Relaxed structures: Fm-3m SrO(100) on P63mc CdSe(11-20)

4 cells of SrO(100) on 1 of CdSe(11-20), with [01-1] along [0001]; the film is strained by +3.0% and −3.2% in the plane and +0.2% along its normal. The learned potential PET-MAD placed the film on the substrate, for up to three pairs of terminations. DFT then relaxed up to 6 Å on each side of the interface, with the rest of the substrate held and the rest of the film rigid, and the same atoms of each slab alone.

The interface (22 Cd, 28 O, 22 Se and 28 Sr atoms), relaxed in r2SCAN+rVV10:
100
Lattice="7.0487 0 0 0 7.4971 0 0 0 53.76" pbc="T T F"
Se 0.739 2.359 6.87
Se 4.264 5.131 6.87
Cd 3.142 2.926 7.567
Cd 6.669 4.565 7.565
Cd 7.027 1.241 9.112
Cd 3.5 6.252 9.111
Se 4.348 1.275 9.206
Se 0.823 6.218 9.205
Se 0.837 2.482 11.319
Se 4.361 5.013 11.32
Cd 3.493 2.511 11.386
Cd 7.017 4.984 11.387
Se 4.394 1.25 13.507
Cd 7.047 1.25 13.507
Se 0.87 6.248 13.507
Cd 3.523 6.248 13.507
Se 0.87 2.499 15.671
Cd 3.523 2.499 15.671
Se 4.394 4.998 15.671
Cd 7.047 4.998 15.671
Se 4.394 1.25 17.835
Cd 7.047 1.25 17.835
Se 0.87 6.248 17.835
Cd 3.523 6.248 17.835
Se 0.87 2.499 19.999
Cd 3.523 2.499 19.999
Se 4.394 4.998 19.999
Cd 7.047 4.998 19.999
Se 4.394 1.25 22.163
Cd 7.047 1.25 22.163
Se 0.87 6.248 22.163
Cd 3.523 6.248 22.163
Se 0.876 2.467 24.318
Se 4.395 4.941 24.286
Cd 7.042 4.955 24.257
Cd 3.538 2.422 24.409
Cd 6.978 1.214 26.443
Se 0.88 6.236 26.401
Cd 3.544 6.227 26.417
Se 4.324 1.255 26.667
Cd 6.729 4.535 27.934
Se 4.317 5.054 28.618
Se 0.731 2.311 28.677
Cd 3.382 2.553 28.883
O 3.461 2.268 31.106
Sr 1.607 0.412 31.431
Sr 5.203 0.364 31.407
Sr 1.634 4.231 31.461
Sr 5.223 4.19 31.501
O 6.957 6.033 31.559
O 6.893 2.307 31.718
O 3.36 6.1 31.667
O 5.159 0.432 34.014
O 1.666 0.454 34.023
Sr 3.42 2.293 34.045
O 1.677 4.155 34.009
O 5.152 4.17 34.04
Sr 6.941 6.059 34.044
Sr 6.938 2.295 34.068
Sr 3.41 6.062 34.053
Sr 1.651 0.429 36.615
Sr 5.175 0.429 36.615
O 3.413 2.303 36.615
O 6.938 2.303 36.615
Sr 1.651 4.177 36.615
Sr 5.175 4.177 36.615
O 3.413 6.051 36.615
O 6.938 6.051 36.615
O 1.651 0.429 39.194
O 5.175 0.429 39.194
Sr 3.413 2.303 39.194
Sr 6.938 2.303 39.194
O 1.651 4.177 39.194
O 5.175 4.177 39.194
Sr 3.413 6.051 39.194
Sr 6.938 6.051 39.194
Sr 1.651 0.429 41.772
Sr 5.175 0.429 41.772
O 3.413 2.303 41.772
O 6.938 2.303 41.772
Sr 1.651 4.177 41.772
Sr 5.175 4.177 41.772
O 3.413 6.051 41.772
O 6.938 6.051 41.772
O 1.649 0.429 44.35
O 5.174 0.429 44.35
Sr 3.414 2.304 44.35
Sr 6.939 2.304 44.35
O 1.649 4.177 44.35
O 5.174 4.177 44.35
Sr 3.414 6.053 44.35
Sr 6.939 6.053 44.35
O 3.411 2.298 46.827
O 6.935 2.298 46.827
O 3.411 6.046 46.827
O 6.935 6.046 46.827
Sr 1.65 0.428 46.899
Sr 5.174 0.428 46.899
Sr 1.65 4.177 46.899
Sr 5.174 4.177 46.899

The slab of P63mc CdSe(11-20) alone (22 Cd and 22 Se atoms), relaxed in r2SCAN+rVV10:
44
Lattice="7.0487 0 0 0 7.4971 0 0 0 35.84" pbc="T T F"
Se 0.739 2.359 6.954
Se 4.264 5.131 6.955
Cd 6.669 4.565 7.649
Cd 3.142 2.926 7.651
Cd 7.027 1.241 9.196
Cd 3.5 6.252 9.195
Se 4.348 1.275 9.29
Se 0.823 6.218 9.289
Se 0.837 2.482 11.404
Se 4.361 5.013 11.405
Cd 3.493 2.511 11.47
Cd 7.017 4.984 11.471
Se 4.394 1.25 13.591
Cd 7.047 1.25 13.591
Se 0.87 6.248 13.591
Cd 3.523 6.248 13.591
Se 0.87 2.499 15.755
Cd 3.523 2.499 15.755
Se 4.394 4.998 15.755
Cd 7.047 4.998 15.755
Se 4.394 1.25 17.919
Cd 7.047 1.25 17.919
Se 0.87 6.248 17.919
Cd 3.523 6.248 17.919
Se 0.87 2.499 20.083
Cd 3.523 2.499 20.083
Se 4.394 4.998 20.083
Cd 7.047 4.998 20.083
Se 4.394 1.25 22.248
Cd 7.047 1.25 22.248
Se 0.87 6.248 22.248
Cd 3.523 6.248 22.248
Se 0.839 2.485 24.433
Cd 3.494 2.513 24.367
Se 4.363 5.015 24.434
Cd 7.018 4.985 24.368
Se 4.355 1.275 26.546
Se 0.829 6.225 26.547
Cd 7.031 1.246 26.646
Cd 3.504 6.254 26.646
Cd 3.151 2.937 28.176
Cd 6.673 4.566 28.182
Se 0.751 2.368 28.883
Se 4.272 5.136 28.886

The strained slab of Fm-3m SrO(100) alone (28 O and 28 Sr atoms), relaxed in r2SCAN+rVV10:
56
Lattice="7.0487 0 0 0 7.4971 0 0 0 28.8" pbc="T T F"
Sr 1.645 0.429 6.71
Sr 5.169 0.429 6.71
Sr 1.645 4.178 6.71
Sr 5.169 4.178 6.71
O 3.407 2.302 6.769
O 6.931 2.302 6.769
O 3.407 6.05 6.769
O 6.931 6.05 6.769
O 1.645 0.429 9.228
O 5.17 0.429 9.228
O 1.645 4.178 9.228
O 5.17 4.178 9.228
Sr 3.408 2.303 9.253
Sr 6.932 2.303 9.253
Sr 3.408 6.052 9.253
Sr 6.932 6.052 9.253
Sr 1.646 0.429 11.822
Sr 5.17 0.429 11.822
O 3.408 2.304 11.822
O 6.933 2.304 11.822
Sr 1.646 4.178 11.822
Sr 5.17 4.178 11.822
O 3.408 6.052 11.822
O 6.933 6.052 11.822
O 1.646 0.429 14.4
O 5.17 0.429 14.4
Sr 3.408 2.304 14.4
Sr 6.933 2.304 14.4
O 1.646 4.178 14.4
O 5.17 4.178 14.4
Sr 3.408 6.052 14.4
Sr 6.933 6.052 14.4
Sr 1.646 0.429 16.979
Sr 5.17 0.429 16.979
O 3.408 2.304 16.979
O 6.933 2.304 16.979
Sr 1.646 4.178 16.979
Sr 5.17 4.178 16.979
O 3.408 6.052 16.979
O 6.933 6.052 16.979
O 1.644 0.429 19.556
O 5.169 0.429 19.556
Sr 3.409 2.305 19.557
Sr 6.934 2.305 19.557
O 1.644 4.178 19.556
O 5.169 4.178 19.556
Sr 3.409 6.053 19.557
Sr 6.934 6.053 19.557
O 3.406 2.299 22.034
O 6.93 2.299 22.034
O 3.406 6.047 22.034
O 6.93 6.047 22.034
Sr 1.645 0.429 22.105
Sr 5.169 0.429 22.105
Sr 1.645 4.177 22.105
Sr 5.169 4.177 22.105
